Relaxed point defects in ZrO2 (Pca21)

Each is one defect in a periodic cell, named by the atoms that it adds and removes. Nearby atoms may have rearranged, and its site needn't be the most stable one. Unless it was free, the lattice is the bulk crystal's, which may come from another functional.

One interstitial N atom (NO128Zr64, charge +1), relaxed in r2SCAN:
193
Lattice="0 10.1458 10.1966 0 10.1458 -10.1966 -10.5737 10.1458 0" pbc="T T T"
O -1.255 10.279 -8.982
O -3.843 14.987 -8.915
O -6.492 15.41 -8.905
O -1.634 12.814 -8.412
O -7.243 18.126 -8.349
Zr -0.157 8.982 -7.665
Zr -2.86 11.187 -7.639
Zr -5.436 14.033 -7.644
Zr -8.086 16.403 -7.64
O -10.094 22.368 -7.585
O -1.411 10.341 -6.378
O -4.066 15.036 -6.361
O -6.707 15.397 -6.366
O -9.316 20.045 -6.362
O -3.321 12.333 -5.853
O -0.703 7.963 -5.831
O -5.98 13.029 -5.816
O -8.628 17.381 -5.801
O -3.368 17.424 -5.84
O -6.003 18.092 -5.819
O -8.554 22.42 -5.672
O -0.685 13.187 -5.579
Zr -2.464 8.954 -5.088
Zr -5.118 11.335 -5.093
Zr -7.772 14.038 -5.1
Zr -10.414 16.409 -5.105
Zr -5.13 16.403 -5.092
Zr -7.78 19.088 -5.081
Zr -10.399 21.514 -5.126
Zr -2.507 14.03 -5.042
O -1.23 5.276 -3.831
O -3.862 9.961 -3.823
O -6.502 10.343 -3.808
O -1.216 10.358 -3.833
O -9.154 15.028 -3.813
O -3.884 15.043 -3.798
O -6.515 15.407 -3.809
O -1.231 15.434 -3.788
O -9.167 20.107 -3.822
O -3.859 20.116 -3.819
O -6.508 20.474 -3.817
O -9.136 25.183 -3.774
O -1.931 7.973 -3.272
O -4.585 12.345 -3.283
O -7.237 13.025 -3.267
O -9.873 17.412 -3.268
O -4.58 17.42 -3.273
O -1.942 18.088 -3.291
O -1.986 13.065 -3.187
O -7.236 18.101 -3.247
O -9.881 22.466 -3.229
O -7.209 23.19 -3.225
Zr -0.178 3.889 -2.59
Zr -2.808 6.273 -2.571
Zr -0.155 8.982 -2.561
Zr -8.094 11.325 -2.557
Zr -8.102 21.476 -2.561
Zr -5.455 8.962 -2.544
Zr -2.81 11.325 -2.541
Zr -5.472 14.033 -2.539
Zr -0.167 14.034 -2.547
Zr -8.11 16.401 -2.539
Zr -2.814 16.392 -2.541
Zr -5.452 19.109 -2.546
O -1.428 5.262 -1.284
O -4.076 9.955 -1.27
O -6.729 10.334 -1.253
O -1.425 10.327 -1.276
O -4.091 15.015 -1.262
O -6.74 15.395 -1.257
O -1.433 15.403 -1.255
O -9.35 20.102 -1.273
O -4.076 20.107 -1.268
O -6.712 20.487 -1.27
O -9.39 15.015 -1.243
O -9.356 25.171 -1.249
O -0.842 2.802 -0.915
O -3.353 7.258 -0.72
O -6.008 7.957 -0.71
O -0.707 7.951 -0.717
O -8.73 12.327 -0.707
O -3.372 12.324 -0.702
O -6.047 13.013 -0.71
O -0.706 13.029 -0.702
O -8.65 17.399 -0.699
O -3.371 17.376 -0.713
O -6 18.097 -0.715
O -0.72 18.087 -0.743
O -8.624 22.473 -0.708
O -3.369 22.488 -0.734
O -5.982 23.182 -0.705
O -8.622 27.541 -0.693
Zr -10.518 11.228 -0.221
Zr -2.488 3.925 -0.078
Zr -5.129 6.26 -0.007
Zr -7.787 8.973 0.018
Zr -2.477 8.962 -0.004
Zr -5.136 11.323 0.002
Zr -7.812 14.023 0.003
Zr -2.484 14.028 -0.002
Zr -10.42 16.407 0.02
Zr -5.148 16.38 0.007
Zr -7.77 19.116 -0.018
Zr -2.502 19.059 -0.014
Zr -10.407 21.478 -0.003
Zr -5.126 21.474 -0.01
Zr -7.765 24.172 0.012
Zr -10.41 26.546 -0.001
O -9.187 10.121 1.249
O -1.263 5.234 1.278
O -3.865 9.948 1.281
O -6.505 10.323 1.301
O -1.217 10.333 1.271
O -9.143 15.043 1.341
O -3.868 15.019 1.281
O -6.519 15.378 1.29
O -1.214 15.407 1.283
O -3.903 20.047 1.276
O -9.15 20.091 1.277
O -6.507 20.489 1.283
O -9.137 25.185 1.295
N -0.188 2.486 1.438
O -4.592 7.244 1.818
O -1.937 7.957 1.833
O -4.62 12.326 1.835
O -1.943 13.03 1.832
O -4.6 17.382 1.84
O -7.232 18.108 1.82
O -1.946 18.093 1.832
O -9.85 22.485 1.821
O -4.455 22.504 1.814
O -7.18 23.16 1.83
O -9.851 27.597 1.811
O -7.34 13.011 1.854
O -9.887 17.381 1.872
Zr -2.832 6.269 2.536
Zr -0.162 8.971 2.549
Zr -2.813 11.332 2.538
Zr -0.158 14.036 2.543
Zr -2.808 16.394 2.544
Zr -5.472 19.085 2.541
Zr -8.092 21.471 2.544
Zr -5.44 8.949 2.553
Zr -8.037 11.279 2.622
Zr -5.463 14.03 2.557
Zr -8.063 16.426 2.575
Zr -0.124 4.127 2.745
O -4.072 9.959 3.829
O -6.689 10.315 3.843
O -1.433 10.337 3.81
O -4.076 15.027 3.819
O -6.696 15.409 3.846
O -1.423 15.412 3.819
O -9.355 20.12 3.816
O -4.058 20.083 3.825
O -6.7 20.484 3.832
O -9.358 25.179 3.83
O -1.439 5.329 3.859
O -9.284 15.097 3.924
O -0.695 7.99 4.413
O -3.359 12.334 4.362
O -5.992 13.026 4.377
O -0.705 13.036 4.362
O -8.639 17.447 4.392
O -3.345 17.401 4.391
O -5.997 18.098 4.37
O -8.632 22.487 4.372
Zr -2.495 8.972 5.084
Zr -5.121 11.326 5.099
Zr -7.74 14.037 5.15
Zr -2.489 14.042 5.067
Zr -5.119 16.402 5.094
Zr -7.76 19.126 5.101
Zr -10.417 21.481 5.08
Zr -10.405 16.462 5.176
O -1.227 10.341 6.352
O -3.861 15.036 6.373
O -6.491 15.405 6.395
O -9.152 20.11 6.356
O -1.95 13.032 6.848
O -4.582 12.338 6.919
O -4.578 17.412 6.934
O -7.221 18.103 6.93
O -9.873 22.464 6.924
O -9.849 17.402 6.957
Zr -0.189 8.941 7.592
Zr -2.814 11.36 7.622
Zr -5.44 14.032 7.655
Zr -8.069 16.401 7.68
O -1.462 10.267 8.861
O -4.045 15.028 8.925
O -6.696 15.4 8.942
O -9.342 20.025 8.872

One interstitial N atom (NO128Zr64, charge +3), relaxed in r2SCAN:
193
Lattice="0 10.1458 10.1966 0 10.1458 -10.1966 -10.5737 10.1458 0" pbc="T T T"
O -1.213 10.313 -8.907
O -3.833 15.011 -8.932
O -6.485 15.383 -8.934
O -9.144 20.069 -8.903
O -1.888 12.992 -8.398
O -7.217 18.045 -8.377
Zr -5.438 14.03 -7.655
Zr -8.084 16.367 -7.654
Zr -0.175 8.906 -7.636
Zr -2.805 11.326 -7.639
O -1.423 10.322 -6.365
O -4.051 15.028 -6.38
O -6.703 15.393 -6.385
O -9.356 20.086 -6.364
O -6.734 20.434 -6.324
O -8.657 22.495 -5.885
O -0.714 7.945 -5.822
O -3.35 12.334 -5.824
O -5.985 13.043 -5.799
O -0.718 13.023 -5.829
O -8.633 17.387 -5.806
O -3.353 17.426 -5.842
O -6.008 18.082 -5.795
Zr -2.488 8.961 -5.092
Zr -5.11 11.34 -5.114
Zr -7.767 14.033 -5.108
Zr -2.472 14.029 -5.11
Zr -10.411 16.387 -5.118
Zr -5.103 16.402 -5.129
Zr -7.776 19.082 -5.064
Zr -10.424 21.483 -5.094
O -6.514 15.428 -3.864
O -1.212 5.271 -3.82
O -3.868 9.977 -3.815
O -6.507 10.341 -3.84
O -1.227 10.352 -3.824
O -9.152 15.032 -3.826
O -3.872 15.03 -3.837
O -1.226 15.403 -3.816
O -9.148 20.126 -3.825
O -3.849 20.109 -3.816
O -6.484 20.476 -3.809
O -9.145 25.181 -3.815
O -1.93 7.97 -3.264
O -4.589 12.355 -3.251
O -1.937 13.033 -3.27
O -9.853 17.44 -3.288
O -4.57 17.403 -3.271
O -1.913 18.11 -3.256
O -9.855 22.496 -3.293
O -7.19 23.15 -3.335
O -7.184 13.055 -3.208
O -7.213 18.137 -3.238
Zr -5.409 14.109 -2.655
Zr -0.162 3.885 -2.578
Zr -2.789 6.252 -2.553
Zr -5.432 8.943 -2.565
Zr -0.162 9.002 -2.575
Zr -8.024 11.274 -2.642
Zr -2.785 16.409 -2.565
Zr -8.116 16.462 -2.624
Zr -8.073 21.479 -2.552
Zr -2.806 11.342 -2.545
Zr -0.153 14.035 -2.543
Zr -5.417 19.124 -2.545
O -6.633 15.534 -1.353
O -1.41 5.243 -1.265
O -4.02 9.896 -1.269
O -6.657 10.326 -1.291
O -1.405 10.349 -1.275
O -4.075 14.997 -1.276
O -9.372 15.086 -1.297
O -1.426 15.413 -1.267
O -9.334 20.083 -1.272
O -4.049 20.116 -1.27
O -6.698 20.49 -1.271
O -9.351 25.19 -1.27
O -0.556 2.88 -0.709
O -3.321 7.238 -0.714
O -5.973 7.948 -0.729
O -0.682 7.979 -0.746
O -3.406 12.319 -0.714
O -0.722 13.023 -0.722
O -8.583 17.331 -0.656
O -3.323 17.404 -0.736
O -5.956 18.149 -0.683
O -0.679 18.133 -0.698
O -8.643 22.488 -0.744
O -3.311 22.487 -0.73
O -5.986 23.17 -0.745
O -8.645 27.589 -0.744
O -8.197 12.445 -0.575
O -6.034 13.178 -0.48
Zr -7.836 14.543 -0.051
Zr -2.457 3.884 -0.001
Zr -5.107 6.235 -0.013
Zr -7.724 8.927 0.012
Zr -2.451 8.946 -0.015
Zr -2.472 14.022 -0.009
Zr -10.468 16.468 0.03
Zr -5.06 16.46 -0.015
Zr -7.754 19.119 -0.002
Zr -2.478 19.116 -0.008
Zr -10.396 21.469 -0.002
Zr -5.115 21.485 -0.003
Zr -7.758 24.178 -0.011
Zr -10.411 26.543 -0.002
Zr -5.035 11.175 0.058
Zr -10.465 11.293 0.082
N -6.986 12.312 0.152
O -1.199 5.244 1.291
O -3.844 9.941 1.284
O -1.218 10.338 1.284
O -3.85 15.04 1.274
O -9.159 15.106 1.332
O -1.214 15.398 1.274
O -6.517 15.454 1.276
O -9.138 20.114 1.278
O -3.846 20.106 1.281
O -6.494 20.487 1.271
O -9.143 25.166 1.269
O -6.472 10.218 1.361
O -7.254 12.915 1.418
O -4.566 7.231 1.826
O -1.91 7.936 1.794
O -9.817 12.326 1.832
O -4.604 12.33 1.822
O -1.947 13.031 1.833
O -9.867 17.445 1.843
O -4.561 17.412 1.822
O -1.931 18.096 1.818
O -9.86 22.477 1.833
O -4.564 22.477 1.829
O -7.213 23.169 1.825
O -9.869 27.523 1.843
O -7.223 18.138 1.855
Zr -2.787 6.247 2.537
Zr -0.156 14.026 2.538
Zr -2.783 16.407 2.548
Zr -5.433 19.122 2.535
Zr -8.081 21.477 2.546
Zr -0.154 3.874 2.569
Zr -5.433 8.89 2.601
Zr -0.165 8.99 2.557
Zr -8.134 11.191 2.628
Zr -2.796 11.339 2.568
Zr -5.361 14.077 2.552
Zr -8.097 16.49 2.624
O -1.421 5.251 3.831
O -4.077 9.971 3.837
O -1.426 10.345 3.847
O -9.361 15.04 3.847
O -4.066 15.026 3.819
O -6.705 15.375 3.802
O -1.419 15.395 3.828
O -9.35 20.109 3.836
O -4.063 20.1 3.833
O -6.69 20.485 3.82
O -9.349 25.152 3.826
O -6.062 12.965 4.203
O -0.71 7.958 4.375
O -3.37 12.361 4.365
O -0.693 13.022 4.392
O -8.642 17.411 4.411
O -3.345 17.402 4.373
O -6.001 18.087 4.357
O -8.614 22.459 4.415
Zr -2.47 8.961 5.109
Zr -5.133 11.334 5.091
Zr -7.776 14.04 5.092
Zr -2.465 14.03 5.104
Zr -10.43 16.407 5.116
Zr -5.118 16.412 5.1
Zr -7.748 19.116 5.077
Zr -10.4 21.476 5.114
O -1.192 10.335 6.401
O -3.848 15.031 6.365
O -6.499 15.396 6.355
O -9.132 20.079 6.378
O -4.553 12.352 6.891
O -1.894 13.024 6.928
O -9.87 17.413 6.941
O -4.563 17.4 6.916
O -7.202 18.107 6.913
O -9.788 22.482 6.983
Zr -2.794 11.327 7.641
Zr -5.436 14.039 7.636
Zr -8.089 16.407 7.636
Zr -0.135 8.976 7.679
O -1.42 10.343 8.948
O -4.055 15.023 8.914
O -6.708 15.406 8.911
O -9.313 20.261 8.944

One interstitial N atom (NO128Zr64, charge +2, atomic moments summing to 0.8 μB), loosely relaxed in r2SCAN:
193
Lattice="0 10.1458 10.1966 0 10.1458 -10.1966 -10.5737 10.1458 0" pbc="T T T"
O -1.265 10.277 -9.002
O -3.839 14.985 -8.928
O -6.487 15.412 -8.911
O -1.552 12.822 -8.355
O -7.241 18.134 -8.35
Zr -0.158 8.971 -7.673
Zr -5.433 14.035 -7.65
Zr -2.892 11.16 -7.632
Zr -8.081 16.404 -7.647
O -1.398 10.361 -6.393
O -4.053 15.035 -6.368
O -6.7 15.399 -6.374
O -9.32 20.075 -6.384
O -3.32 12.33 -5.865
O -3.371 17.432 -5.857
O -0.695 7.969 -5.841
O -5.974 13.032 -5.824
O -8.629 17.389 -5.812
O -6 18.09 -5.822
O -8.561 22.443 -5.71
O -0.684 13.201 -5.623
Zr -2.453 8.953 -5.094
Zr -5.119 11.34 -5.094
Zr -7.767 14.04 -5.109
Zr -10.411 16.406 -5.109
Zr -5.126 16.402 -5.097
Zr -7.776 19.084 -5.084
Zr -10.393 21.52 -5.118
Zr -2.507 14.021 -5.037
O -1.221 5.273 -3.832
O -3.856 9.962 -3.833
O -6.498 10.344 -3.814
O -1.208 10.356 -3.841
O -9.151 15.023 -3.816
O -3.879 15.043 -3.803
O -6.512 15.408 -3.816
O -1.224 15.427 -3.791
O -9.162 20.113 -3.835
O -3.86 20.108 -3.828
O -6.504 20.474 -3.823
O -9.125 25.19 -3.775
O -1.921 7.973 -3.283
O -4.578 12.348 -3.291
O -7.232 13.025 -3.276
O -9.865 17.412 -3.273
O -4.575 17.416 -3.279
O -7.234 18.102 -3.252
O -1.931 18.079 -3.31
O -1.974 13.055 -3.208
O -9.87 22.475 -3.247
O -7.201 23.186 -3.239
Zr -0.167 3.886 -2.588
Zr -2.8 6.277 -2.583
Zr -5.449 8.961 -2.552
Zr -0.148 8.982 -2.568
Zr -8.077 11.321 -2.576
Zr -5.448 19.105 -2.554
Zr -8.092 21.474 -2.565
Zr -2.805 11.322 -2.547
Zr -5.466 14.035 -2.545
Zr -0.158 14.038 -2.546
Zr -8.105 16.397 -2.544
Zr -2.811 16.39 -2.545
O -1.42 5.269 -1.286
O -4.068 9.953 -1.277
O -6.722 10.335 -1.257
O -1.418 10.325 -1.286
O -4.086 15.014 -1.267
O -6.733 15.393 -1.265
O -1.428 15.402 -1.26
O -9.341 20.1 -1.283
O -4.066 20.108 -1.279
O -6.702 20.486 -1.278
O -9.349 25.17 -1.252
O -9.379 15.017 -1.245
O -0.807 2.826 -0.86
O -0.718 18.091 -0.753
O -3.347 7.254 -0.725
O -0.702 7.949 -0.725
O -6.005 7.955 -0.718
O -8.721 12.319 -0.716
O -3.368 12.325 -0.711
O -6.044 13.011 -0.717
O -0.704 13.026 -0.714
O -8.65 17.392 -0.692
O -3.371 17.375 -0.72
O -5.999 18.096 -0.719
O -8.619 22.471 -0.717
O -3.348 22.481 -0.736
O -5.971 23.179 -0.713
O -8.611 27.535 -0.688
Zr -10.485 11.203 -0.279
Zr -2.504 3.934 -0.111
Zr -5.127 6.257 -0.02
Zr -7.776 8.966 0.013
Zr -2.474 8.964 -0.013
Zr -5.126 11.323 -0.005
Zr -7.799 14.016 -0.008
Zr -2.48 14.028 -0.005
Zr -10.417 16.412 0.004
Zr -5.147 16.377 0
Zr -7.767 19.118 -0.028
Zr -2.5 19.057 -0.029
Zr -10.404 21.478 -0.009
Zr -5.123 21.471 -0.02
Zr -7.761 24.17 0.009
Zr -10.406 26.546 -0.009
O -9.19 10.144 1.231
O -1.274 5.216 1.284
O -3.859 9.947 1.274
O -6.495 10.321 1.298
O -1.213 10.331 1.261
O -9.182 14.985 1.347
O -3.871 15.016 1.275
O -6.536 15.378 1.282
O -1.211 15.41 1.279
O -3.915 20.034 1.265
O -9.151 20.081 1.27
O -6.509 20.487 1.272
O -9.133 25.184 1.292
N -0.264 2.256 1.505
O -4.593 7.244 1.806
O -1.929 7.954 1.825
O -4.616 12.327 1.831
O -7.335 13.003 1.842
O -1.936 13.032 1.827
O -4.604 17.372 1.837
O -7.24 18.106 1.816
O -1.949 18.098 1.827
O -9.843 22.484 1.815
O -4.429 22.509 1.8
O -7.167 23.157 1.823
O -9.845 27.601 1.8
O -9.897 17.347 1.877
Zr -2.852 6.286 2.526
Zr -0.155 8.972 2.54
Zr -2.807 11.335 2.53
Zr -0.154 14.037 2.539
Zr -2.807 16.391 2.54
Zr -5.479 19.074 2.53
Zr -8.089 21.468 2.538
Zr -5.431 8.948 2.552
Zr -8 11.265 2.614
O -10.08 12.276 2.581
Zr -5.461 14.03 2.552
Zr -8.062 16.424 2.566
Zr -0.145 4.233 2.77
O -4.066 9.963 3.82
O -6.68 10.309 3.842
O -1.424 10.338 3.794
O -4.075 15.026 3.814
O -6.705 15.404 3.84
O -1.42 15.412 3.818
O -9.348 20.121 3.804
O -4.051 20.08 3.814
O -6.692 20.486 3.824
O -9.352 25.184 3.826
O -1.43 5.369 3.865
O -9.301 15.122 3.934
O -0.684 8.007 4.416
O -3.348 12.331 4.366
O -5.99 13.022 4.367
O -0.697 13.04 4.368
O -3.337 17.402 4.388
O -8.631 17.451 4.383
O -5.991 18.097 4.361
O -8.627 22.487 4.371
Zr -2.493 8.978 5.069
Zr -5.114 11.327 5.093
Zr -2.482 14.04 5.07
Zr -5.114 16.403 5.089
Zr -7.753 19.128 5.091
Zr -10.411 21.48 5.071
Zr -7.736 14.036 5.151
Zr -10.4 16.494 5.203
O -1.233 10.344 6.335
O -9.151 20.108 6.342
O -3.854 15.036 6.367
O -6.481 15.404 6.39
O -4.575 12.334 6.913
O -1.944 13.04 6.876
O -4.57 17.412 6.929
O -7.215 18.103 6.922
O -9.878 22.448 6.942
O -9.836 17.404 6.97
Zr -0.193 8.943 7.571
Zr -2.816 11.352 7.604
Zr -5.435 14.028 7.644
Zr -8.053 16.401 7.681
O -1.448 10.27 8.836
O -9.324 20.005 8.848
O -4.037 15.024 8.912
O -6.685 15.394 8.937

One interstitial Ni atom (NiO64Zr32, charge +2, atomic moments summing to 1.9 μB), loosely relaxed in r2SCAN:
97
Lattice="10.5737 0 0 5.2868 -10.1458 0 5.2868 0 -10.1966" pbc="T T T"
Zr 16.316 -8.994 -10.191
Zr 10.684 -8.941 -10.179
Zr 18.689 -6.214 -10.195
Zr 10.72 -3.851 -10.194
Zr 8.079 -1.281 -10.184
Ni 13.824 -8.613 -10.01
O 19.985 -9.976 -8.892
O 14.731 -9.925 -8.92
O 11.982 -5.214 -8.905
O 17.286 -5.243 -8.916
O 9.357 -4.871 -8.916
O 14.632 -4.881 -8.925
O 12.092 -0.175 -8.903
O 6.82 -0.092 -8.922
O 13.854 -7.314 -8.468
O 16.63 -7.942 -8.379
O 8.652 -7.263 -8.392
O 6.039 -2.84 -8.418
O 11.296 -2.85 -8.378
O 8.658 -2.19 -8.385
O 13.953 -2.201 -8.36
O 11.268 -7.945 -8.347
Zr 15.702 -6.268 -7.677
Zr 18.395 -8.945 -7.599
Zr 10.402 -6.255 -7.637
Zr 7.773 -3.892 -7.644
Zr 13.05 -3.859 -7.618
Zr 5.137 -1.201 -7.628
Zr 10.427 -1.187 -7.627
Zr 13.004 -8.941 -7.46
O 6.486 -5.28 -6.384
O 11.787 -5.264 -6.361
O 9.134 -4.894 -6.364
O 14.439 -4.899 -6.383
O 11.782 -0.184 -6.368
O 9.142 -9.976 -6.333
O 14.413 -9.998 -6.344
O 6.473 -0.18 -6.341
O 15.085 -7.318 -5.927
O 7.206 -7.963 -5.801
O 9.837 -7.278 -5.828
O 7.204 -2.892 -5.835
O 12.498 -2.895 -5.811
O 4.564 -2.21 -5.835
O 9.855 -2.211 -5.836
O 12.455 -7.943 -5.743
Zr 10.688 -8.961 -5.052
Zr 16 -8.966 -5.121
Zr 8.08 -6.258 -5.097
Zr 13.379 -6.231 -5.096
Zr 5.439 -3.904 -5.116
Zr 10.716 -3.899 -5.096
Zr 8.082 -1.219 -5.078
Zr 13.369 -1.209 -5.094
O 9.326 -9.972 -3.789
O 14.644 -9.966 -3.816
O 6.699 -5.254 -3.825
O 11.971 -5.289 -3.814
O 9.344 -4.9 -3.82
O 14.63 -4.889 -3.833
O 6.702 -0.192 -3.821
O 11.975 -0.207 -3.833
O 5.988 -7.946 -3.316
O 8.654 -7.275 -3.279
O 13.947 -7.268 -3.307
O 6.001 -2.864 -3.292
O 11.279 -2.891 -3.275
O 3.356 -2.201 -3.268
O 8.649 -2.186 -3.268
O 11.272 -7.984 -3.217
Zr 7.722 -8.97 -2.641
Zr 13.095 -8.979 -2.595
Zr 5.121 -6.254 -2.554
Zr 10.41 -6.269 -2.558
Zr 7.76 -3.87 -2.578
Zr 13.042 -3.906 -2.579
Zr 5.129 -1.197 -2.556
Zr 10.429 -1.18 -2.543
O 14.449 -9.948 -1.259
O 11.784 -5.292 -1.262
O 6.489 -5.207 -1.283
O 3.862 -4.862 -1.277
O 9.175 -4.858 -1.297
O 6.575 -0.239 -1.285
O 1.219 -0.138 -1.26
O 9.104 -9.904 -1.227
O 12.578 -7.934 -0.766
O 7.166 -7.812 -0.813
O 1.936 -2.909 -0.756
O 4.589 -7.236 -0.732
O 7.246 -2.904 -0.71
O 4.59 -2.154 -0.728
O 9.9 -2.185 -0.721
O 9.819 -7.322 -0.612
Zr 8.042 -6.031 -0.03
Zr 10.752 -3.896 -0.009
Zr 8.147 -1.222 -0.002

One interstitial Ni atom (NiO64Zr32, charge +4), loosely relaxed in r2SCAN:
97
Lattice="10.5737 0 0 5.2868 -10.1458 0 5.2868 0 -10.1966" pbc="T T T"
Zr 13.467 -1.256 -10.19
Zr 10.695 -8.936 -10.122
Ni 13.841 -8.711 -9.966
O 12.56 -9.815 -9.142
O 14.958 -9.836 -8.974
O 20.176 -10.098 -8.852
O 11.975 -5.216 -8.912
O 17.303 -5.184 -8.923
O 9.355 -4.855 -8.919
O 14.64 -4.938 -8.929
O 12.243 -0.117 -8.895
O 13.832 -7.395 -8.624
O 6.116 -2.693 -8.563
O 8.69 -7.313 -8.472
O 16.719 -7.866 -8.425
O 11.31 -2.827 -8.429
O 13.97 -2.291 -8.381
O 8.664 -2.143 -8.421
O 11.269 -7.932 -8.263
Zr 15.739 -6.27 -7.696
Zr 7.789 -3.865 -7.666
Zr 10.372 -6.27 -7.643
Zr 13.015 -3.891 -7.613
Zr 10.437 -1.193 -7.644
Zr 18.43 -8.911 -7.541
Zr 5.073 -1.334 -7.485
Zr 13.051 -8.769 -7.277
O 6.453 -0.127 -6.462
O 14.386 -10.058 -6.371
O 6.466 -5.296 -6.396
O 11.758 -5.289 -6.358
O 9.087 -4.913 -6.367
O 14.437 -4.933 -6.383
O 11.73 -0.178 -6.364
O 9.07 -10.041 -6.27
O 14.856 -7.474 -6.149
O 9.722 -7.353 -5.878
O 7.083 -2.846 -5.943
O 9.792 -2.266 -5.916
O 17.658 -7.932 -5.825
O 12.443 -2.908 -5.843
O 4.477 -2.269 -5.764
O 12.338 -7.916 -5.613
Zr 15.944 -8.988 -5.135
Zr 8.054 -6.271 -5.095
Zr 13.347 -6.21 -5.076
Zr 5.425 -3.959 -5.11
Zr 10.669 -3.906 -5.11
Zr 8.049 -1.247 -5.121
Zr 10.61 -8.998 -5.045
Zr 13.284 -1.253 -5.041
O 6.655 -0.232 -3.882
O 14.599 -9.987 -3.836
O 6.671 -5.26 -3.832
O 11.928 -5.317 -3.813
O 9.321 -4.932 -3.832
O 14.589 -4.902 -3.838
O 11.915 -0.202 -3.84
O 9.283 -9.999 -3.723
O 13.961 -7.298 -3.36
O 5.973 -7.945 -3.32
O 8.628 -7.303 -3.285
O 5.993 -2.895 -3.315
O 11.272 -2.882 -3.333
O 8.629 -2.23 -3.349
O 11.22 -8.038 -3.183
O 3.328 -2.213 -3.23
Zr 7.681 -8.992 -2.653
Zr 13.078 -9.011 -2.635
Zr 5.098 -6.264 -2.552
Zr 10.402 -6.295 -2.596
Zr 7.769 -3.886 -2.582
Zr 13.004 -3.924 -2.588
Zr 5.149 -1.252 -2.58
Zr 10.391 -1.186 -2.55
O 11.752 -5.331 -1.263
O 6.496 -5.24 -1.292
O 3.853 -4.869 -1.29
O 9.181 -4.92 -1.31
O 6.567 -0.262 -1.306
O 1.155 -0.171 -1.255
O 14.42 -9.952 -1.243
O 9.003 -9.855 -1.152
O 12.626 -7.894 -0.846
O 12.472 -2.944 -0.811
O 9.851 -2.253 -0.804
O 7.257 -7.87 -0.747
O 4.654 -7.235 -0.73
O 7.228 -2.914 -0.744
O 4.56 -2.142 -0.745
O 9.763 -7.45 -0.555
Zr 11.157 -8.981 0.001
Zr 13.411 -6.205 -0.002
Zr 8.025 -6.019 -0.037
Zr 5.433 -3.856 -0.014
Zr 10.739 -3.907 -0.031
Zr 2.765 -1.358 -0.016

One interstitial Ni atom (NiO64Zr32, charge -2), loosely relaxed in r2SCAN:
97
Lattice="10.5737 0 0 5.2868 -10.1458 0 5.2868 0 -10.1966" pbc="T T T"
Zr 16.029 -8.978 -10.19
Zr 18.691 -6.276 -10.188
Zr 16.009 -3.906 -10.17
Zr 13.304 -6.392 -10.063
Zr 10.751 -3.877 -10.15
O 14.642 -9.978 -8.958
O 19.937 -9.978 -8.989
O 6.718 -0.189 -8.99
O 11.664 -7.578 -8.918
O 17.32 -5.281 -8.899
O 12.08 -5.116 -8.88
O 9.378 -4.904 -8.911
O 14.689 -4.918 -8.879
O 11.998 -0.216 -8.923
O 16.612 -7.962 -8.371
O 8.698 -7.287 -8.357
O 6.022 -2.886 -8.361
O 8.651 -2.201 -8.378
O 13.963 -2.197 -8.412
O 14.017 -7.296 -8.279
O 11.293 -2.855 -8.327
Ni 10.197 -8.534 -7.922
Zr 7.78 -3.885 -7.65
Zr 10.395 -1.159 -7.659
Zr 18.317 -9.012 -7.587
Zr 12.893 -8.949 -7.609
Zr 15.735 -6.275 -7.633
Zr 10.486 -6.215 -7.556
Zr 13.124 -3.852 -7.628
Zr 5.146 -1.132 -7.63
O 14.435 -9.944 -6.391
O 9.199 -4.83 -6.357
O 11.762 -0.207 -6.368
O 6.552 -5.289 -6.35
O 11.867 -5.265 -6.322
O 14.478 -4.894 -6.346
O 6.614 -0.38 -6.314
O 3.776 -0.003 -6.314
O 7.267 -7.986 -5.783
O 12.552 -7.969 -5.771
O 15.201 -7.24 -5.775
O 7.269 -2.953 -5.783
O 12.512 -2.921 -5.804
O 4.585 -2.268 -5.816
O 9.894 -2.183 -5.791
O 9.911 -7.085 -5.609
Zr 10.722 -8.962 -5.239
Zr 16.001 -8.98 -5.121
Zr 13.414 -6.25 -5.079
Zr 8.119 -6.239 -5.074
Zr 5.486 -3.904 -5.084
Zr 10.743 -3.91 -5.081
Zr 8.118 -1.202 -5.1
Zr 13.359 -1.266 -5.049
O 9.366 -9.979 -3.854
O 11.969 -0.22 -3.856
O 14.632 -9.972 -3.843
O 6.727 -5.28 -3.768
O 12.008 -5.27 -3.789
O 9.356 -4.861 -3.769
O 14.656 -4.891 -3.797
O 6.709 -0.186 -3.824
O 5.979 -7.992 -3.295
O 8.635 -7.259 -3.264
O 13.933 -7.265 -3.274
O 6.006 -2.894 -3.257
O 11.308 -2.89 -3.274
O 11.279 -7.955 -3.246
O 3.364 -2.206 -3.222
O 8.638 -2.213 -3.239
Zr 7.808 -9.001 -2.656
Zr 13.027 -8.952 -2.577
Zr 5.156 -1.171 -2.573
Zr 10.396 -1.207 -2.579
Zr 5.146 -6.276 -2.546
Zr 10.386 -6.288 -2.518
Zr 7.778 -3.92 -2.485
Zr 13.057 -3.917 -2.516
O 9.175 -9.966 -1.309
O 14.455 -9.977 -1.326
O 3.85 -4.908 -1.253
O 1.275 -0.257 -1.34
O 6.524 -0.193 -1.273
O 6.459 -5.272 -1.213
O 11.774 -5.272 -1.246
O 9.104 -4.929 -1.21
O 7.272 -7.977 -0.948
O 4.547 -7.306 -0.793
O 12.515 -7.963 -0.722
O 9.858 -7.282 -0.669
O 1.952 -2.917 -0.696
O 7.227 -2.871 -0.707
O 4.606 -2.192 -0.72
O 9.879 -2.216 -0.748
Zr 5.546 -8.963 -0.165
Zr 2.835 -1.19 -0.032
Zr 8.115 -1.172 -0.022
